Relaxed point defects in HfTi3C2 (P-3m1)

Each is one defect in a periodic cell, named by the atoms that it adds and removes. Nearby atoms may have rearranged, and its site needn't be the most stable one. Unless it was free, the lattice is the bulk crystal's, which may come from another functional.

One interstitial He atom (C24HeHf12Ti36, net moment 4.3 μB), relaxed in r2SCAN with the lattice free:
73
Lattice="0 0.0186 -10.1079 -9.3556 -5.399 0.0099 -9.3556 5.399 -0.0099" pbc="T T T"
C -4.68 -2.662 -10.083
C -12.474 0.033 -10.097
C -10.913 2.737 -10.093
Ti -10.918 -4.456 -8.966
Ti -7.792 -4.455 -8.965
Ti -12.474 -1.771 -8.965
Ti -6.239 -1.764 -8.959
Ti -14.044 0.936 -8.955
Ti -10.905 0.936 -8.955
Ti -7.801 0.944 -8.975
Ti -4.675 0.943 -8.976
Ti -9.353 3.635 -8.969
Hf -15.593 -1.763 -8.781
Hf -9.355 -1.763 -8.781
Hf -3.119 -1.752 -8.759
Hf -15.594 1.801 -6.393
Hf -9.354 1.801 -6.393
Hf -3.119 1.803 -6.393
Ti -9.355 -3.597 -6.193
Ti -14.039 -0.916 -6.203
Ti -10.909 -0.916 -6.203
Ti -7.788 -0.917 -6.198
Ti -4.681 -0.907 -6.196
Ti -12.474 1.803 -6.192
Ti -6.238 1.802 -6.203
Ti -10.911 4.492 -6.206
Ti -7.805 4.482 -6.208
C -10.912 -2.703 -5.058
C -7.794 -2.71 -5.053
C -15.62 -0.017 -5.076
C -9.329 -0.017 -5.076
C -6.233 -0.003 -5.059
C -3.119 0.021 -5.07
C -7.798 2.689 -5.063
C -4.681 2.696 -5.067
C -9.359 5.396 -5.069
C -12.474 0.007 -5.045
C -14.021 2.687 -5.04
C -10.927 2.687 -5.04
Ti -14.112 0.858 -3.968
Ti -10.836 0.858 -3.968
Ti -10.918 -4.488 -3.92
Ti -12.474 -1.802 -3.924
Ti -6.233 -1.81 -3.911
Ti -17.154 0.895 -3.932
Ti -7.794 0.895 -3.932
Ti -4.674 0.911 -3.93
Ti -9.36 3.589 -3.921
Hf -3.119 -1.716 -3.751
Hf -9.349 -1.809 -3.732
Hf -6.244 3.59 -3.742
He -12.474 1.567 -2.967
Hf -12.474 -3.584 -1.322
Hf -6.238 -3.578 -1.313
Hf -9.355 1.821 -1.323
Ti -9.354 -3.576 -1.13
Ti -17.153 -0.886 -1.134
Ti -14.038 -0.889 -1.127
Ti -10.911 -0.889 -1.127
Ti -7.795 -0.886 -1.134
Ti -4.672 -0.891 -1.128
Ti -1.565 -0.891 -1.128
Ti -12.474 1.84 -1.066
Ti -6.239 1.823 -1.14
C -9.356 -5.379 0.009
C -14.033 -2.683 0.003
C -10.915 -2.683 0.003
C -7.797 -2.678 0.005
C -15.591 0.019 -0.002
C -9.358 0.019 -0.002
C -6.237 0.02 -0.001
C -3.119 0.016 0.001
C -7.796 2.721 -0.005

One interstitial F atom (C24FHf12Ti36, net moment 2.4 μB), relaxed in r2SCAN with the lattice free:
73
Lattice="0 -0.1981 -10.1239 -9.2926 -5.4214 -0.1056 -9.2927 5.4212 0.1056" pbc="T T T"
C -3.099 -0.176 -10.073
Ti -12.392 -2.003 -9.051
Ti -6.205 -2.018 -9.043
Ti -17.03 0.702 -8.988
Ti -13.95 0.701 -8.982
Ti -10.833 0.701 -8.982
Ti -7.754 0.702 -8.988
Ti -4.652 0.706 -8.969
Ti -1.546 0.706 -8.969
Hf -9.296 -2.007 -8.862
Ti -9.286 3.403 -8.937
Hf -6.195 3.414 -8.757
Hf -12.392 3.404 -8.728
Hf -12.392 -3.709 -6.506
Hf -6.195 -3.719 -6.477
Hf -9.296 1.702 -6.372
Ti -9.286 -3.708 -6.297
Ti -13.95 -1.005 -6.251
Ti -10.833 -1.005 -6.251
Ti -4.652 -1.01 -6.265
Ti -1.546 -1.01 -6.265
Ti -17.03 -1.007 -6.246
Ti -7.754 -1.007 -6.246
Ti -12.392 1.699 -6.183
Ti -6.205 1.713 -6.191
C -10.842 -2.835 -5.154
C -3.099 -0.129 -5.16
C -7.743 -2.832 -5.136
C -15.489 -0.125 -5.08
C -12.392 -0.128 -5.087
C -9.294 -0.125 -5.08
C -6.198 -0.119 -5.096
C -13.941 2.582 -5.033
C -10.842 2.582 -5.033
C -7.748 2.589 -5.03
C -4.648 2.586 -5.049
C -9.293 5.302 -4.99
Ti -12.392 -1.951 -4.005
Ti -6.199 -1.942 -3.997
Ti -4.647 0.772 -3.972
Ti -1.551 0.772 -3.972
Ti -17.034 0.763 -3.926
Ti -13.942 0.753 -3.924
Ti -10.841 0.753 -3.924
Ti -7.749 0.763 -3.926
Ti -9.292 3.48 -3.891
Hf -9.299 -1.952 -3.797
Hf -12.392 3.452 -3.729
Hf -6.192 3.469 -3.692
F -3.099 -0.053 -2.555
Hf -12.392 -3.559 -1.381
Hf -6.191 -3.575 -1.418
Hf -9.299 1.846 -1.312
Ti -9.292 -3.586 -1.218
Ti -17.034 -0.869 -1.184
Ti -13.942 -0.859 -1.186
Ti -10.841 -0.859 -1.186
Ti -7.749 -0.869 -1.184
Ti -4.647 -0.878 -1.137
Ti -1.551 -0.878 -1.137
Ti -12.392 1.844 -1.105
Ti -6.199 1.835 -1.113
C -9.293 -5.409 -0.12
C -13.941 -2.688 -0.077
C -10.842 -2.688 -0.077
C -7.748 -2.696 -0.08
C -4.648 -2.693 -0.061
C -15.489 0.018 -0.03
C -12.392 0.021 -0.023
C -9.294 0.018 -0.03
C -6.198 0.013 -0.014
C -10.842 2.728 0.045
C -7.743 2.725 0.026

One interstitial N atom (C24Hf12NTi36), relaxed in r2SCAN with the lattice free:
73
Lattice="-1.4107 -0.8144 -10.3619 0.1023 -10.8273 -0.8761 -9.2229 -5.3244 -1.7521" pbc="T T T"
C -9.013 -14.276 -12.55
C -7.493 -11.585 -12.11
C -7.545 -6.172 -11.648
Ti -9.161 -16.17 -11.547
Ti -7.656 -13.469 -11.155
Ti -9.204 -10.768 -11.164
C -2.882 -8.926 -11.226
C -4.451 -6.21 -11.187
C -6.031 -3.482 -11.201
C -1.361 -6.23 -10.795
Ti -6.118 -10.789 -10.671
Hf -7.683 -8.075 -10.564
Ti -3.018 -10.836 -10.287
Ti -4.609 -8.108 -10.277
Ti -6.176 -5.395 -10.228
Ti -3.063 -5.393 -9.798
Hf -1.502 -8.13 -9.68
Hf -4.637 -2.684 -9.695
Ti -1.568 -2.714 -9.417
Ti -9.657 -14.668 -8.749
Hf -9.715 -9.247 -8.472
Ti -8.147 -11.96 -8.365
Ti -5.057 -11.969 -7.881
Ti -6.622 -9.277 -7.872
Ti -8.193 -6.538 -7.866
Hf -3.535 -9.303 -7.604
Hf -6.683 -3.865 -7.589
Ti -1.965 -12.016 -7.489
Ti -5.125 -6.583 -7.486
C -8.29 -13.861 -7.36
C -9.868 -11.138 -7.354
Ti -3.566 -3.889 -7.056
Ti -2.001 -6.602 -7.006
C -6.77 -11.168 -6.926
C -8.345 -8.448 -6.919
C -9.912 -5.727 -6.922
C -3.679 -11.197 -6.486
C -5.251 -8.475 -6.489
C -6.821 -5.754 -6.463
C -2.156 -8.507 -6.057
C -3.723 -5.789 -6.097
C -5.295 -3.057 -6.083
Ti -6.924 -13.054 -5.985
Ti -8.487 -10.358 -5.975
C -2.209 -3.092 -5.636
Ti -5.388 -10.376 -5.49
Ti -8.53 -4.931 -5.483
Hf -6.962 -7.65 -5.372
Ti -2.305 -10.415 -5.102
Ti -3.875 -7.688 -5.12
Ti -5.367 -4.939 -5.073
Ti -2.44 -4.963 -4.604
Hf -0.788 -7.709 -4.502
Hf -3.93 -2.324 -4.514
Ti -0.838 -2.29 -4.231
Ti -8.967 -14.261 -3.572
N -4.124 -4.307 -3.461
Hf -9.032 -8.845 -3.302
Ti -7.458 -11.571 -3.184
Ti -4.372 -11.581 -2.689
Ti -5.925 -8.879 -2.699
Ti -7.514 -6.144 -2.691
Hf -2.846 -8.897 -2.419
Hf -5.938 -3.483 -2.408
Ti -4.398 -6.093 -2.318
C -7.65 -8.047 -1.755
Ti -1.32 -6.214 -1.802
Ti -2.954 -3.546 -1.849
Ti -1.38 -0.804 -1.439
C -2.99 -10.801 -1.314
C -4.559 -8.073 -1.32
C -1.522 -2.695 -0.459
C 0.001 -0.004 0

One interstitial O atom (C24Hf12OTi36), relaxed in r2SCAN with the lattice free:
73
Lattice="1.4064 -0.8121 -10.3513 -0.1027 -10.8291 -0.8712 -9.2234 5.3243 1.7428" pbc="T T T"
C -0.156 -3.537 -10.342
C -7.913 -6.317 -9.458
Ti -1.588 -8.149 -9.415
Ti -0.025 -5.453 -9.41
Ti -3.115 -5.467 -8.929
Ti 0.017 -0.015 -8.927
Hf -4.682 -8.184 -8.819
Hf -1.545 -2.738 -8.825
Ti -3.055 -0.061 -8.55
Ti -6.195 -5.503 -8.535
Ti -4.621 -2.759 -8.544
Ti -6.151 -0.084 -8.056
Hf -7.724 -2.797 -7.94
Ti -7.653 2.615 -7.62
Ti 0.431 -9.328 -7.012
Hf -2.647 -9.358 -6.728
Hf 0.5 -3.918 -6.723
Ti -1.078 -6.643 -6.619
Ti -1.033 -1.206 -6.185
C 0.586 -11.223 -6.089
Ti -4.164 -6.662 -6.132
Ti -2.612 -3.96 -6.138
Hf -5.684 -3.974 -5.865
Ti -4.121 -1.256 -5.749
C -0.932 -8.542 -5.611
C 0.637 -5.814 -5.615
Ti -7.203 -1.268 -5.261
Ti -5.65 1.436 -5.255
C -2.454 -5.845 -5.184
C -0.886 -3.115 -5.206
Ti -7.147 4.12 -4.878
C -5.545 -5.874 -4.752
C -2.398 -0.43 -4.762
C -3.974 -3.151 -4.747
C -7.067 -3.178 -4.323
C -5.494 -0.457 -4.308
C -3.921 2.261 -4.307
Ti -2.3 -7.735 -4.232
Ti -0.743 -5.033 -4.238
C -7.016 2.234 -3.858
Ti -3.832 -5.044 -3.75
Ti -0.674 0.339 -3.755
Hf -2.231 -2.314 -3.657
Ti -6.915 -5.077 -3.379
Ti -5.342 -2.352 -3.365
Ti -3.786 0.358 -3.365
Ti -6.875 0.341 -2.872
Hf -8.441 -2.394 -2.768
Hf -5.303 3.06 -2.762
O -0.395 -1.483 -2.598
Ti -8.426 3.07 -2.487
Ti -0.247 -8.926 -1.817
Hf -0.196 -3.489 -1.54
Ti -1.759 -6.24 -1.446
Ti -4.856 -6.26 -0.964
Ti -3.295 -3.56 -0.959
Ti -1.66 -0.836 -0.967
Hf -6.383 -3.581 -0.686
Hf -3.229 1.863 -0.692
Ti -4.798 -0.858 -0.582
C -1.621 -8.139 -0.445
C -0.049 -5.417 -0.449
Ti -7.896 -0.877 -0.088
Ti -6.328 1.826 -0.088
C -3.142 -5.447 -0.013
Ti -7.901 4.511 0.301
C -6.239 -5.479 0.414
C -4.661 -2.755 0.419
C -3.088 -0.034 0.404
C -7.749 -2.784 0.87
C -6.179 -0.061 0.855
C -4.612 2.66 0.853
C -7.704 2.633 1.308

One interstitial H atom (C24HHf12Ti36, net moment 3.5 μB), relaxed in r2SCAN with the lattice free:
73
Lattice="-0.0609 -0.0352 -10.0931 0.0149 -10.8017 -0.0374 -9.3322 -5.3879 -0.0749" pbc="T T T"
C -7.827 -13.53 -10.172
C -6.272 -10.831 -10.152
C -9.392 -5.427 -10.152
C -4.72 -13.529 -10.149
C -3.16 -10.837 -10.135
C -7.823 -8.123 -10.146
C -4.718 -8.135 -10.13
C -1.606 -8.147 -10.112
C -6.28 -5.429 -10.13
C -3.167 -5.435 -10.095
C -0.056 -5.437 -10.091
C -1.613 -2.741 -10.091
Ti -6.282 -12.639 -9.022
Ti -7.841 -9.926 -9.022
Ti -4.717 -9.936 -9
Ti -1.616 -9.945 -8.984
Ti -3.168 -7.251 -8.981
Ti -7.839 -4.527 -9
Ti -4.74 -4.529 -8.981
Ti -1.607 -4.535 -8.932
Ti -0.061 -1.85 -8.947
Hf -6.279 -7.232 -8.809
Hf -0.059 -7.245 -8.779
Hf -3.18 -1.839 -8.779
Hf -3.139 -9.023 -6.405
Hf -6.26 -3.617 -6.405
Hf -0.035 -3.627 -6.363
Ti -7.814 -11.719 -6.26
Ti -4.689 -11.724 -6.237
Ti -6.252 -9.012 -6.235
Ti -0.026 -9.023 -6.199
Ti -7.807 -6.318 -6.235
Ti -4.703 -6.322 -6.221
Ti -1.581 -6.326 -6.193
Ti -3.145 -3.617 -6.193
Ti -1.6 -0.931 -6.185
C -7.81 -13.521 -5.128
C -6.256 -10.822 -5.11
C -3.144 -10.827 -5.091
C -7.818 -8.12 -5.102
C -4.705 -8.125 -5.089
C -1.591 -8.129 -5.065
C -6.265 -5.422 -5.089
C -3.152 -5.427 -5.061
C -4.712 -2.724 -5.065
C -0.039 -5.432 -5.04
C -1.6 -2.729 -5.04
C -0.044 -0.029 -5.035
Ti -6.266 -12.626 -3.98
Ti -7.818 -9.926 -3.979
Ti -4.703 -9.927 -3.957
Ti -7.824 -4.52 -3.957
Ti -1.596 -9.938 -3.943
Ti -3.162 -7.239 -3.942
Ti -4.727 -4.529 -3.942
Ti -1.598 -4.53 -3.907
Ti -0.049 -1.83 -3.904
Hf -3.149 -12.621 -3.772
Hf -6.264 -7.223 -3.769
Hf -0.034 -7.241 -3.734
H -1.655 -4.562 -2.023
Hf -9.32 -8.988 -1.393
Hf -3.094 -8.998 -1.356
Hf -6.216 -3.591 -1.356
Ti -9.317 -14.386 -1.223
Ti -7.763 -11.691 -1.212
Ti -4.646 -11.7 -1.185
Ti -6.205 -8.984 -1.183
Ti -7.759 -6.292 -1.183
Ti -4.661 -6.298 -1.164
Ti -1.547 -6.287 -1.134
Ti -3.095 -3.606 -1.134
Ti -1.551 -0.9 -1.137

One interstitial Cl atom (C24ClHf12Ti36), relaxed in r2SCAN with the lattice free:
73
Lattice="-1.5217 -0.8784 -10.494 0.0703 -10.8319 -0.9454 -9.2748 -5.3542 -1.8907" pbc="T T T"
C -9.182 -14.36 -12.842
C -10.755 -11.65 -12.836
C -9.215 -8.952 -12.362
C -7.673 -11.658 -12.335
C -10.75 -6.209 -12.294
C -6.119 -8.97 -11.891
C -7.679 -6.254 -11.897
C -4.554 -11.68 -11.816
Ti -7.848 -13.561 -11.402
Ti -9.386 -10.865 -11.412
C -3.012 -8.986 -11.417
C -4.585 -6.297 -11.39
C -6.165 -3.562 -11.336
Ti -6.297 -10.86 -10.874
Ti -9.391 -5.425 -10.889
C -3.044 -3.585 -10.87
Hf -7.847 -8.157 -10.799
Ti -4.755 -8.177 -10.466
Ti -6.321 -5.498 -10.456
Ti -3.161 -10.877 -10.436
Hf -1.639 -8.199 -9.854
Ti -3.205 -5.506 -9.929
Hf -4.773 -2.759 -9.782
Ti -1.652 -2.781 -9.491
Ti -9.812 -14.721 -9.037
Hf -9.852 -9.341 -8.715
Ti -8.291 -12.04 -8.579
Ti -5.223 -12.034 -8.092
Ti -6.747 -9.353 -8.077
Ti -8.307 -6.618 -8.091
Hf -3.668 -9.343 -7.77
Hf -6.817 -3.939 -7.77
C -8.458 -13.945 -7.6
Ti -5.225 -6.641 -7.634
C -8.462 -8.539 -7.161
C -6.929 -11.247 -7.119
Ti -2.125 -6.648 -7.132
Ti -3.686 -3.988 -7.147
Ti -2.164 -1.253 -6.76
C -3.819 -11.264 -6.697
C -5.387 -8.548 -6.65
C -6.958 -5.834 -6.655
C -5.447 -3.148 -6.256
Ti -7.087 -13.158 -6.198
Ti -8.648 -10.433 -6.189
C -2.278 -8.54 -6.216
C -3.857 -5.859 -6.174
C -2.317 -3.157 -5.751
Ti -5.56 -10.449 -5.686
C -0.748 -5.873 -5.705
Ti -8.675 -5.011 -5.688
Hf -7.119 -7.74 -5.562
Ti -2.43 -10.439 -5.329
Ti -5.591 -5.04 -5.253
C -0.772 -0.449 -5.309
Ti -4.012 -7.754 -5.244
Ti -2.481 -5.072 -4.74
Hf -4.109 -2.376 -4.732
Hf -0.915 -7.778 -4.617
Ti -0.907 -2.367 -4.383
Ti -9.026 -14.29 -3.743
Hf -9.074 -8.866 -3.411
Ti -7.5 -11.574 -3.321
Cl -2.618 -1.515 -3.016
Ti -5.967 -8.899 -2.801
Ti -7.541 -6.153 -2.798
Ti -4.437 -11.595 -2.723
Hf -2.867 -8.907 -2.465
Hf -5.996 -3.465 -2.476
Ti -4.425 -6.19 -2.376
Ti -1.342 -6.2 -1.856
Ti -2.912 -3.527 -1.777
Ti -1.305 -0.757 -1.286
